Relaxed structures from a DFT study of a Si dangling bond (backed by three O) near the interface of SiO2 on Si(001) under 1.5% biaxial tension

They can include metastable forms and reference structures, such as a clean host or a free molecule. Learned potentials proposed many of the starting structures, and made any amorphous part.

A periodic cell (H5O69Si133, charge -1), relaxed in r2SCAN:
207
Lattice="11.0519 0 0 0 11.0519 0 0.5807 0.1501 29.684" pbc="T T T"
O 2.861 8.315 0.175
O 8.446 2.746 0.265
Si 4.459 4.187 0.642
Si 1.694 7.221 0.606
Si 3.981 9.452 0.629
Si 1.302 1.274 0.695
Si 9.289 9.258 0.72
Si 7.357 1.601 0.764
Si 9.57 3.818 0.845
Si 7.586 7.508 0.763
Si 2.872 5.513 1.845
Si 8.449 5.604 1.948
Si 0.092 8.34 1.944
Si 5.669 8.337 1.918
Si 2.861 0.025 1.96
Si 5.759 2.821 2.037
Si 0.057 2.646 2.149
Si 8.423 11.016 2.069
Si 4.296 6.879 3.241
Si 4.289 1.407 3.293
Si 1.513 4.147 3.285
Si 9.865 6.895 3.339
Si 1.472 9.707 3.326
Si 7.084 4.232 3.37
Si 6.949 9.718 3.372
Si 9.779 1.288 3.482
Si 2.901 2.782 4.644
Si 2.897 8.28 4.599
Si 8.406 8.294 4.639
Si 5.617 0.045 4.714
Si 8.421 2.783 4.709
Si 0.167 5.515 4.685
Si 5.645 5.556 4.682
Si 0.141 11.014 4.772
Si 1.526 1.397 6.03
Si 7.021 1.416 6.046
Si 9.829 4.139 6.037
Si 4.274 4.159 6.017
Si 1.544 6.913 6.007
Si 7.038 6.931 6.022
Si 4.242 9.668 6.005
Si 9.775 9.639 6.051
Si 0.144 2.76 7.388
Si 5.649 2.791 7.375
Si 2.906 5.538 7.374
Si 8.426 5.526 7.35
Si 5.645 8.312 7.36
Si 11.185 8.267 7.358
Si 2.883 11.053 7.363
Si 8.409 11.063 7.375
Si 4.265 1.396 8.692
Si 9.798 1.381 8.737
Si 1.529 4.142 8.721
Si 7.049 4.159 8.717
Si 4.285 6.924 8.731
Si 9.813 6.888 8.704
Si 1.496 9.668 8.705
Si 7.015 9.694 8.721
Si 11.19 5.507 10.05
Si 8.413 8.275 10.013
Si 5.626 11.096 10.047
Si 2.917 2.766 10.062
Si 8.414 2.776 10.079
Si 5.681 5.538 10.065
Si 2.882 8.31 10.063
Si 11.183 11.037 10.067
Si 1.542 1.369 11.395
Si 6.981 1.419 11.418
Si 4.312 4.149 11.414
Si 9.819 4.15 11.425
Si 1.522 6.878 11.392
Si 7.065 6.917 11.413
Si 9.772 9.634 11.371
Si 4.249 9.733 11.402
Si 11.226 2.746 12.713
Si 2.949 5.533 12.744
Si 11.132 8.211 12.699
Si 5.657 8.344 12.675
Si 8.341 11.008 12.66
Si 5.65 2.814 12.848
Si 8.446 5.536 12.79
Si 2.89 11.086 12.821
Si 9.748 1.329 13.903
Si 4.334 6.994 14.048
Si 1.452 9.574 13.995
Si 1.584 4.119 14.065
Si 6.99 9.671 14.089
Si 4.269 1.437 14.238
Si 7.075 4.216 14.2
Si 9.814 6.89 14.185
Si 11.037 10.914 15.219
Si 8.522 2.709 15.361
Si 11.273 5.455 15.433
Si 2.855 8.284 15.372
Si 5.83 5.84 15.485
Si 8.381 8.322 15.465
Si 5.675 11.066 15.509
Si 3.086 3.033 15.591
O 1.053 0.897 15.919
Si 10.276 3.68 16.615
Si 7.393 1.167 16.739
Si 4.261 4.71 16.698
Si 1.808 6.645 16.733
Si 4.093 9.752 16.706
Si 9.524 9.908 16.72
Si 0.836 2.027 17.06
O 2.35 2.635 17.059
Si 7.016 7.232 17.053
O 8.472 11.075 17.248
O 3.043 5.686 17.26
H 3.192 10.678 17.453
O 5.087 4.058 17.947
O 6.865 2.056 18.008
H 9.868 4.059 17.984
O 1.038 7.293 18.019
O 10.127 9.115 18.028
Si 5.496 8.654 18.179
O 11.405 1.218 18.375
Si 6.407 3.466 18.667
O 7.641 4.537 18.669
O 9.662 6.556 18.742
Si 10.738 7.789 18.755
Si 8.088 6.103 18.921
O 6.112 9.944 19.013
O 4.907 7.626 19.324
Si 11.144 1.206 19.969
O 5.951 3.156 20.168
O 11.158 8.249 20.245
O 9.546 1.149 20.304
O 0.763 2.564 20.51
O 7.827 6.36 20.516
Si 5.813 10.52 20.509
O 4.858 0.77 20.551
O 0.733 10.882 20.559
O 3.366 2.894 20.794
Si 4.69 7.773 20.934
Si 4.852 2.327 21.016
O 1.758 4.974 21.105
O 7.234 10.974 21.107
O 3.163 7.334 21.242
Si 11.123 9.547 21.224
Si 1.905 3.353 21.342
O 5.059 9.318 21.313
Si 8.775 0.235 21.419
O 9.557 9.874 21.516
O 5.65 6.795 21.781
Si 2.438 6.119 22.045
Si 7.13 6.178 21.981
O 7.071 4.617 22.441
O 5.356 2.522 22.54
O 0.843 9.219 22.588
O 8.851 1.028 22.811
O 3.589 5.304 22.844
O 1.64 2.912 22.866
O 1.399 6.726 23.109
O 7.869 7.028 23.142
Si 6.312 3.523 23.39
H 2.085 3.357 23.596
Si 0.737 8.075 23.741
O 10.23 7.738 23.964
O 7.324 2.59 24.241
Si 8.23 1.24 24.281
O 5.399 4.358 24.43
Si 4.019 5.193 24.391
Si 8.778 7.309 24.461
O 7.366 10.959 24.675
O 2.801 4.332 25.047
O 4.214 6.654 25.02
O 1.412 8.531 25.104
O 9.486 1.499 25.266
O 8.874 5.909 25.295
O 8.183 8.523 25.38
O 5.652 8.881 25.43
Si 7.055 9.674 25.642
O 0.813 2.764 25.875
Si 2.31 9.636 26.032
Si 4.682 7.757 26.13
Si 2.098 3.636 26.329
Si 10.382 2.273 26.368
O 9.575 3.656 26.722
Si 9.148 5.231 26.743
O 3.397 8.493 26.749
O 3.222 2.706 27.019
O 5.451 4.175 27.137
O 7.035 10.334 27.137
O 5.565 6.874 27.21
O 1.673 4.831 27.322
O 1.186 10.029 27.261
O 10.361 6.078 27.443
O 5.458 1.468 27.467
O 10.624 1.185 27.555
O 7.767 5.369 27.575
Si 4.672 2.862 27.709
Si 6.17 5.488 27.794
Si 6.252 0.239 28.185
Si 11.283 10.882 28.221
Si 0.618 5.589 28.274
O 10.116 9.906 28.842
O 1.427 6.788 29.001
H 7.871 7.408 29.017
O 5.212 10.355 29.01
O 7.333 0.951 29.158
O 4.483 3.18 29.293
O 11.116 4.499 29.329
H 2.43 2.337 29.371
O 5.885 5.413 29.401
O 0.996 0.306 29.58

A periodic cell (H5O69Si133, charge +1), relaxed in HSE06:
207
Lattice="11.0519 0 0 0 11.0519 0 0.5807 0.1501 29.684" pbc="T T T"
O 2.853 8.329 0.154
O 8.461 2.748 0.275
Si 1.706 7.215 0.614
Si 1.345 1.296 0.745
Si 4.474 4.181 0.662
Si 3.989 9.447 0.654
Si 7.367 1.609 0.785
Si 7.59 7.495 0.795
Si 9.3 9.236 0.768
Si 9.563 3.828 0.883
Si 2.88 5.506 1.852
Si 5.672 8.33 1.938
Si 2.872 0.01 1.995
Si 8.443 5.598 1.992
Si 0.103 8.315 1.97
Si 5.766 2.814 2.058
Si 8.427 11.015 2.08
Si 0.055 2.645 2.169
Si 4.3 1.401 3.315
Si 1.519 4.143 3.297
Si 4.297 6.873 3.255
Si 1.478 9.694 3.347
Si 7.08 4.225 3.398
Si 9.868 6.883 3.367
Si 6.956 9.712 3.382
Si 9.783 1.28 3.497
Si 2.903 8.271 4.615
Si 5.628 0.038 4.729
Si 2.906 2.778 4.656
Si 8.424 2.774 4.723
Si 0.177 5.507 4.702
Si 5.641 5.55 4.7
Si 8.411 8.291 4.653
Si 0.144 11.006 4.785
Si 1.529 1.393 6.035
Si 9.833 4.133 6.044
Si 4.273 4.154 6.029
Si 1.549 6.907 6.019
Si 7.039 6.927 6.028
Si 4.249 9.663 6.012
Si 7.027 1.41 6.058
Si 9.777 9.636 6.062
Si 0.147 2.754 7.393
Si 5.652 2.786 7.382
Si 2.908 5.533 7.386
Si 8.428 5.522 7.352
Si 5.649 8.307 7.368
Si 11.188 8.263 7.364
Si 2.887 11.049 7.366
Si 8.413 11.059 7.385
Si 4.267 1.392 8.692
Si 9.802 1.379 8.74
Si 1.529 4.138 8.723
Si 7.052 4.155 8.717
Si 4.288 6.921 8.734
Si 9.814 6.884 8.703
Si 1.499 9.666 8.704
Si 7.017 9.69 8.723
Si 11.19 5.505 10.049
Si 8.415 8.271 10.012
Si 5.628 11.092 10.047
Si 2.918 2.762 10.061
Si 8.415 2.772 10.079
Si 5.684 5.535 10.063
Si 2.884 8.308 10.063
Si 11.187 11.035 10.066
Si 1.544 1.367 11.39
Si 6.982 1.417 11.414
Si 4.312 4.147 11.406
Si 9.818 4.149 11.418
Si 1.521 6.877 11.386
Si 7.065 6.915 11.407
Si 9.774 9.633 11.363
Si 4.248 9.731 11.397
Si 11.225 2.746 12.702
Si 2.95 5.532 12.733
Si 11.132 8.212 12.691
Si 5.655 8.342 12.665
Si 8.342 11.004 12.652
Si 5.649 2.813 12.838
Si 8.444 5.535 12.78
Si 2.891 11.084 12.814
Si 9.748 1.329 13.888
Si 1.582 4.119 14.047
Si 4.332 6.994 14.035
Si 1.452 9.576 13.986
Si 6.985 9.669 14.075
Si 4.267 1.437 14.225
Si 7.071 4.217 14.183
Si 9.81 6.891 14.169
Si 11.03 10.913 15.204
Si 8.517 2.709 15.335
Si 11.273 5.46 15.404
Si 2.856 8.283 15.359
Si 8.37 8.316 15.447
Si 5.822 5.835 15.469
Si 5.675 11.067 15.491
Si 3.078 3.031 15.573
O 1.038 0.879 15.931
Si 10.269 3.689 16.575
Si 7.391 1.168 16.714
Si 4.253 4.706 16.68
Si 1.808 6.641 16.71
Si 4.095 9.752 16.688
Si 9.51 9.905 16.693
Si 0.826 2.04 17.034
O 2.339 2.636 17.035
Si 7.005 7.23 17.037
O 3.039 5.684 17.239
O 8.466 11.073 17.223
H 3.199 10.674 17.441
O 5.085 4.061 17.93
H 9.857 4.076 17.94
O 6.864 2.061 17.983
O 1.03 7.283 17.998
O 10.123 9.112 18
Si 5.488 8.655 18.168
O 11.388 1.27 18.372
Si 6.402 3.465 18.641
O 7.634 4.536 18.668
O 9.655 6.56 18.74
Si 10.731 7.786 18.717
Si 8.082 6.101 18.891
O 6.092 9.942 19.02
O 4.905 7.635 19.332
Si 11.121 1.237 19.951
O 5.939 3.148 20.146
O 11.159 8.262 20.214
O 9.529 1.166 20.305
O 0.736 2.576 20.537
O 7.816 6.368 20.492
Si 5.796 10.525 20.502
O 0.718 10.91 20.541
O 4.839 0.772 20.574
O 3.353 2.898 20.799
Si 4.701 7.789 20.93
Si 4.844 2.334 20.997
O 1.754 4.973 21.124
O 7.214 10.982 21.11
Si 11.095 9.572 21.152
Si 1.896 3.346 21.342
O 3.173 7.344 21.262
O 5.048 9.331 21.328
Si 8.755 0.241 21.395
O 9.54 9.879 21.483
O 5.662 6.826 21.803
Si 7.139 6.191 21.948
Si 2.449 6.119 22.024
O 7.071 4.641 22.442
O 5.337 2.557 22.529
O 0.798 9.239 22.555
O 8.845 0.998 22.811
O 1.648 2.912 22.877
O 3.577 5.33 22.869
O 1.393 6.733 23.1
O 7.918 7.028 23.111
Si 6.309 3.541 23.365
H 2.092 3.381 23.585
Si 0.682 8.064 23.627
O 10.243 7.773 24.078
O 7.315 2.597 24.216
Si 8.221 1.254 24.26
O 5.409 4.381 24.428
Si 4.021 5.181 24.395
Si 8.752 7.305 24.459
O 7.357 10.981 24.702
O 1.455 8.592 25.006
O 2.804 4.348 25.076
O 4.178 6.659 25.053
O 9.485 1.519 25.244
O 8.873 5.919 25.3
O 8.128 8.513 25.366
O 5.612 8.925 25.481
Si 7.057 9.704 25.662
O 0.841 2.737 25.892
Si 4.774 7.701 26.121
Si 10.386 2.283 26.335
Si 2.115 3.627 26.35
Si 2.012 9.035 26.385
O 9.609 3.666 26.711
Si 9.175 5.237 26.739
O 3.425 8.48 26.771
O 3.252 2.694 27.012
O 5.492 4.157 27.138
O 5.593 6.849 27.218
O 1.214 10.06 27.241
O 7.04 10.328 27.16
O 1.68 4.805 27.353
O 10.409 6.085 27.406
O 10.623 1.148 27.498
O 5.455 1.445 27.475
O 7.803 5.371 27.58
Si 4.699 2.855 27.721
Si 6.212 5.45 27.82
Si 6.262 0.237 28.219
Si 0.631 5.589 28.296
Si 11.247 10.937 28.286
O 1.466 6.838 28.927
O 10.185 9.871 28.858
H 7.902 7.403 29.041
O 5.213 10.344 29.016
O 7.343 0.959 29.169
O 4.503 3.19 29.288
H 2.494 2.368 29.444
O 11.104 4.561 29.373
O 5.908 5.401 29.408
O 1.084 0.347 29.519

A periodic cell (H5O69Si133, net moment 1 μB), relaxed in HSE06:
207
Lattice="11.0519 0 0 0 11.0519 0 0.5807 0.1501 29.684" pbc="T T T"
O 2.863 8.31 0.191
O 8.447 2.744 0.292
Si 1.704 7.209 0.631
Si 1.323 1.276 0.725
Si 4.471 4.187 0.658
Si 9.306 9.251 0.747
Si 3.987 9.443 0.654
Si 7.358 1.6 0.787
Si 7.598 7.503 0.793
Si 9.567 3.816 0.872
Si 2.886 5.509 1.865
Si 5.677 8.331 1.937
Si 2.865 0.01 1.987
Si 8.452 5.599 1.979
Si 0.102 8.326 1.968
Si 5.76 2.815 2.056
Si 8.428 11.012 2.081
Si 0.06 2.64 2.165
Si 4.293 1.4 3.309
Si 1.52 4.141 3.296
Si 4.305 6.874 3.258
Si 1.476 9.697 3.347
Si 7.084 4.227 3.388
Si 9.87 6.888 3.36
Si 6.957 9.712 3.383
Si 9.784 1.281 3.495
Si 2.904 8.273 4.613
Si 5.625 0.04 4.724
Si 2.904 2.776 4.655
Si 8.425 2.776 4.718
Si 0.176 5.509 4.697
Si 5.648 5.551 4.698
Si 8.411 8.289 4.651
Si 0.144 11.008 4.785
Si 1.528 1.394 6.036
Si 9.833 4.135 6.041
Si 4.275 4.154 6.025
Si 1.55 6.908 6.015
Si 7.042 6.927 6.029
Si 4.248 9.664 6.011
Si 7.026 1.411 6.053
Si 9.778 9.636 6.059
Si 0.146 2.756 7.392
Si 5.652 2.787 7.379
Si 2.909 5.534 7.381
Si 8.43 5.522 7.353
Si 5.649 8.308 7.366
Si 11.188 8.263 7.361
Si 2.887 11.049 7.366
Si 8.412 11.06 7.38
Si 4.268 1.393 8.691
Si 9.8 1.379 8.737
Si 1.53 4.139 8.72
Si 7.052 4.155 8.715
Si 4.287 6.922 8.731
Si 9.816 6.885 8.702
Si 1.498 9.665 8.703
Si 7.018 9.691 8.721
Si 11.191 5.506 10.048
Si 8.415 8.272 10.01
Si 5.629 11.093 10.046
Si 2.919 2.763 10.058
Si 8.414 2.772 10.078
Si 5.684 5.535 10.061
Si 2.883 8.308 10.061
Si 11.185 11.035 10.063
Si 1.543 1.367 11.386
Si 6.982 1.417 11.414
Si 4.312 4.148 11.404
Si 9.817 4.15 11.415
Si 1.522 6.878 11.387
Si 7.065 6.916 11.404
Si 9.774 9.633 11.362
Si 4.248 9.732 11.394
Si 11.225 2.746 12.699
Si 2.951 5.532 12.732
Si 11.132 8.213 12.692
Si 5.654 8.342 12.662
Si 8.342 11.004 12.652
Si 5.648 2.814 12.838
Si 8.443 5.535 12.777
Si 2.89 11.085 12.811
Si 9.75 1.33 13.886
Si 1.581 4.118 14.044
Si 4.333 6.994 14.035
Si 1.453 9.577 13.986
Si 6.984 9.667 14.074
Si 4.266 1.436 14.223
Si 7.07 4.219 14.183
Si 9.808 6.892 14.167
Si 11.03 10.913 15.205
Si 8.518 2.71 15.332
Si 11.272 5.459 15.401
Si 2.857 8.283 15.358
Si 8.364 8.312 15.448
Si 5.824 5.838 15.471
Si 5.673 11.066 15.488
Si 3.075 3.031 15.571
O 1.034 0.879 15.936
Si 10.269 3.689 16.574
Si 7.391 1.169 16.71
Si 4.253 4.705 16.676
Si 1.805 6.641 16.707
Si 4.097 9.752 16.689
Si 9.508 9.901 16.688
Si 0.823 2.04 17.042
O 2.337 2.636 17.032
Si 7.005 7.228 17.045
O 3.037 5.682 17.231
O 8.465 11.073 17.213
H 3.195 10.677 17.43
O 5.086 4.059 17.921
H 9.852 4.081 17.935
O 6.863 2.064 17.973
O 1.024 7.282 17.988
O 10.12 9.105 17.987
Si 5.489 8.656 18.173
O 11.381 1.278 18.378
Si 6.402 3.465 18.642
O 7.633 4.535 18.661
O 9.653 6.559 18.734
Si 10.729 7.787 18.72
Si 8.083 6.098 18.908
O 6.098 9.944 19.013
O 4.904 7.635 19.326
Si 11.125 1.239 19.966
O 5.937 3.144 20.14
O 11.16 8.266 20.204
O 9.532 1.176 20.316
O 0.748 2.578 20.539
O 7.825 6.353 20.504
Si 5.801 10.525 20.502
O 0.716 10.904 20.533
O 4.84 0.769 20.554
O 3.357 2.898 20.791
Si 4.699 7.783 20.931
Si 4.842 2.328 20.996
O 1.758 4.976 21.13
O 7.218 10.99 21.101
Si 11.102 9.566 21.167
O 3.175 7.337 21.25
O 5.054 9.326 21.317
Si 8.761 0.239 21.404
Si 1.904 3.354 21.352
O 9.539 9.876 21.464
O 5.666 6.818 21.787
Si 2.442 6.129 22.045
Si 7.139 6.183 21.967
O 7.061 4.628 22.441
O 5.347 2.535 22.52
O 0.809 9.241 22.548
O 8.85 0.985 22.821
O 1.663 2.907 22.879
O 3.58 5.33 22.87
O 1.392 6.752 23.098
O 7.902 7.018 23.129
Si 6.304 3.526 23.371
H 2.091 3.376 23.599
Si 0.714 8.097 23.682
O 10.235 7.776 24.013
O 7.317 2.585 24.213
Si 8.223 1.241 24.275
O 5.393 4.348 24.426
Si 4.019 5.184 24.404
Si 8.773 7.315 24.462
O 7.355 10.973 24.705
O 1.436 8.598 25.028
O 2.798 4.337 25.067
O 4.215 6.645 25.05
O 9.479 1.516 25.258
O 8.893 5.927 25.306
O 8.151 8.521 25.371
O 5.629 8.901 25.469
Si 7.05 9.687 25.662
O 0.823 2.748 25.893
Si 4.71 7.733 26.143
Si 2.241 9.485 26.128
Si 2.1 3.633 26.346
Si 10.377 2.279 26.359
O 9.587 3.666 26.718
Si 9.161 5.24 26.748
O 3.395 8.479 26.75
O 3.232 2.705 27.026
O 5.467 4.168 27.147
O 5.562 6.866 27.236
O 1.189 10.062 27.24
O 7.028 10.332 27.158
O 1.667 4.817 27.342
O 10.611 1.169 27.532
O 5.448 1.458 27.491
O 10.376 6.077 27.455
O 7.775 5.379 27.569
Si 4.68 2.864 27.725
Si 6.184 5.476 27.812
Si 6.252 0.237 28.213
Si 11.274 10.906 28.24
Si 0.621 5.579 28.301
O 10.16 9.893 28.861
O 1.444 6.777 29.014
H 7.894 7.401 29.045
O 5.211 10.349 29.03
O 7.33 0.952 29.179
O 4.487 3.194 29.3
H 2.481 2.35 29.431
O 11.108 4.505 29.355
O 5.904 5.404 29.412
O 1.043 0.331 29.543

A periodic cell (H5O69Si133, charge -1), relaxed in HSE06:
207
Lattice="11.0519 0 0 0 11.0519 0 0.5807 0.1501 29.684" pbc="T T T"
O 2.871 8.306 0.212
O 8.442 2.749 0.303
Si 4.468 4.191 0.65
Si 1.7 7.214 0.622
Si 3.986 9.446 0.648
Si 1.298 1.258 0.704
Si 9.298 9.264 0.736
Si 7.356 1.597 0.778
Si 7.596 7.509 0.795
Si 9.57 3.818 0.865
Si 2.884 5.515 1.862
Si 5.675 8.335 1.938
Si 2.856 0.013 1.975
Si 5.757 2.815 2.047
Si 8.452 5.601 1.974
Si 0.096 8.334 1.956
Si 8.425 11.015 2.083
Si 0.065 2.643 2.157
Si 4.287 1.401 3.299
Si 1.519 4.145 3.292
Si 4.302 6.876 3.256
Si 1.472 9.7 3.339
Si 7.082 4.227 3.38
Si 9.869 6.894 3.352
Si 6.954 9.716 3.383
Si 9.784 1.288 3.49
Si 2.902 2.778 4.65
Si 2.9 8.277 4.608
Si 8.41 8.292 4.646
Si 5.618 0.043 4.719
Si 8.424 2.779 4.714
Si 0.174 5.513 4.691
Si 5.648 5.552 4.693
Si 0.143 11.011 4.779
Si 1.527 1.396 6.032
Si 7.023 1.414 6.047
Si 9.831 4.139 6.037
Si 4.274 4.155 6.02
Si 1.547 6.91 6.011
Si 7.041 6.928 6.025
Si 4.244 9.667 6.008
Si 9.777 9.638 6.055
Si 0.144 2.758 7.388
Si 5.65 2.788 7.376
Si 2.907 5.535 7.376
Si 8.429 5.525 7.35
Si 5.647 8.31 7.361
Si 11.187 8.265 7.358
Si 2.885 11.051 7.364
Si 8.41 11.062 7.376
Si 4.267 1.395 8.688
Si 9.798 1.381 8.734
Si 1.528 4.141 8.717
Si 7.05 4.157 8.712
Si 4.286 6.923 8.728
Si 9.814 6.887 8.7
Si 1.496 9.667 8.701
Si 7.016 9.693 8.718
Si 11.19 5.508 10.046
Si 8.414 8.274 10.009
Si 5.627 11.095 10.044
Si 2.918 2.765 10.056
Si 8.412 2.773 10.075
Si 5.682 5.537 10.059
Si 2.881 8.309 10.059
Si 11.183 11.036 10.062
Si 1.542 1.369 11.384
Si 6.981 1.418 11.413
Si 4.311 4.149 11.403
Si 9.816 4.151 11.414
Si 1.521 6.879 11.386
Si 7.063 6.917 11.403
Si 9.773 9.634 11.362
Si 4.247 9.732 11.393
Si 11.223 2.746 12.697
Si 2.95 5.533 12.733
Si 11.13 8.214 12.693
Si 5.652 8.343 12.662
Si 8.34 11.004 12.652
Si 5.648 2.815 12.838
Si 8.442 5.536 12.777
Si 2.889 11.085 12.81
Si 9.749 1.33 13.886
Si 1.579 4.118 14.045
Si 4.333 6.994 14.036
Si 1.453 9.578 13.986
Si 6.984 9.666 14.074
Si 4.265 1.436 14.223
Si 7.07 4.22 14.184
Si 9.806 6.892 14.169
Si 11.029 10.914 15.206
Si 8.519 2.71 15.333
Si 11.27 5.457 15.403
Si 2.857 8.284 15.359
Si 5.826 5.841 15.473
Si 8.361 8.31 15.451
Si 5.672 11.065 15.488
Si 3.073 3.03 15.572
O 1.032 0.881 15.935
Si 10.271 3.684 16.579
Si 7.389 1.169 16.71
Si 4.253 4.705 16.675
Si 1.802 6.642 16.709
Si 4.099 9.749 16.692
Si 9.507 9.899 16.689
O 2.337 2.635 17.031
Si 0.823 2.033 17.053
Si 7.007 7.225 17.054
O 3.035 5.682 17.226
O 8.465 11.073 17.207
H 3.194 10.678 17.424
O 5.088 4.057 17.914
H 9.848 4.083 17.936
O 6.863 2.067 17.967
O 1.02 7.284 17.985
O 10.119 9.102 17.982
Si 5.491 8.655 18.18
O 11.387 1.265 18.383
Si 6.401 3.465 18.645
O 7.633 4.536 18.655
O 9.653 6.561 18.733
Si 10.73 7.79 18.732
Si 8.087 6.095 18.925
O 6.104 9.945 19.005
O 4.905 7.632 19.323
Si 11.139 1.229 19.98
O 5.934 3.144 20.136
O 11.163 8.271 20.205
O 9.544 1.172 20.322
O 4.854 0.766 20.539
O 0.764 2.578 20.526
O 7.835 6.338 20.517
Si 5.813 10.521 20.503
O 0.726 10.895 20.54
O 3.362 2.889 20.798
Si 4.699 7.775 20.936
Si 4.847 2.32 21.004
O 1.77 4.977 21.126
O 7.235 10.981 21.088
O 3.179 7.327 21.243
Si 11.121 9.557 21.201
O 5.065 9.32 21.306
Si 8.773 0.235 21.416
Si 1.91 3.358 21.358
O 9.552 9.874 21.474
O 5.673 6.809 21.774
Si 7.142 6.176 21.987
Si 2.443 6.129 22.062
O 7.058 4.618 22.447
O 5.368 2.514 22.517
O 0.831 9.226 22.561
O 8.849 0.991 22.824
O 1.647 2.911 22.876
O 3.588 5.32 22.867
O 1.398 6.752 23.101
O 7.892 7.015 23.143
Si 6.306 3.512 23.384
H 2.083 3.352 23.61
Si 0.747 8.106 23.745
O 10.239 7.757 23.964
O 7.323 2.578 24.221
Si 8.227 1.23 24.288
O 5.381 4.321 24.429
Si 4.019 5.183 24.41
Si 8.794 7.32 24.465
O 7.361 10.962 24.7
O 4.242 6.628 25.05
O 2.794 4.325 25.059
O 1.427 8.577 25.085
O 9.48 1.511 25.268
O 8.897 5.927 25.309
O 8.186 8.531 25.374
O 5.66 8.862 25.451
Si 7.05 9.669 25.656
O 0.811 2.759 25.895
Si 2.353 9.722 25.998
Si 4.67 7.754 26.154
Si 2.094 3.631 26.342
Si 10.377 2.271 26.375
O 9.577 3.661 26.724
Si 9.154 5.236 26.75
O 3.388 8.487 26.747
O 3.224 2.717 27.04
O 5.463 4.17 27.157
O 5.558 6.871 27.239
O 7.024 10.333 27.151
O 1.663 4.82 27.337
O 1.174 10.036 27.261
O 5.455 1.471 27.504
O 10.36 6.072 27.471
O 10.602 1.183 27.563
O 7.769 5.377 27.574
Si 4.673 2.868 27.726
Si 6.175 5.49 27.804
Si 6.252 0.237 28.201
Si 11.281 10.877 28.214
Si 0.619 5.582 28.291
O 10.114 9.91 28.867
O 1.435 6.764 29.033
O 5.227 10.358 29.048
H 7.883 7.397 29.052
O 7.335 0.947 29.177
O 4.474 3.195 29.308
H 2.462 2.32 29.403
O 11.114 4.502 29.356
O 5.904 5.406 29.415
O 0.978 0.317 29.585
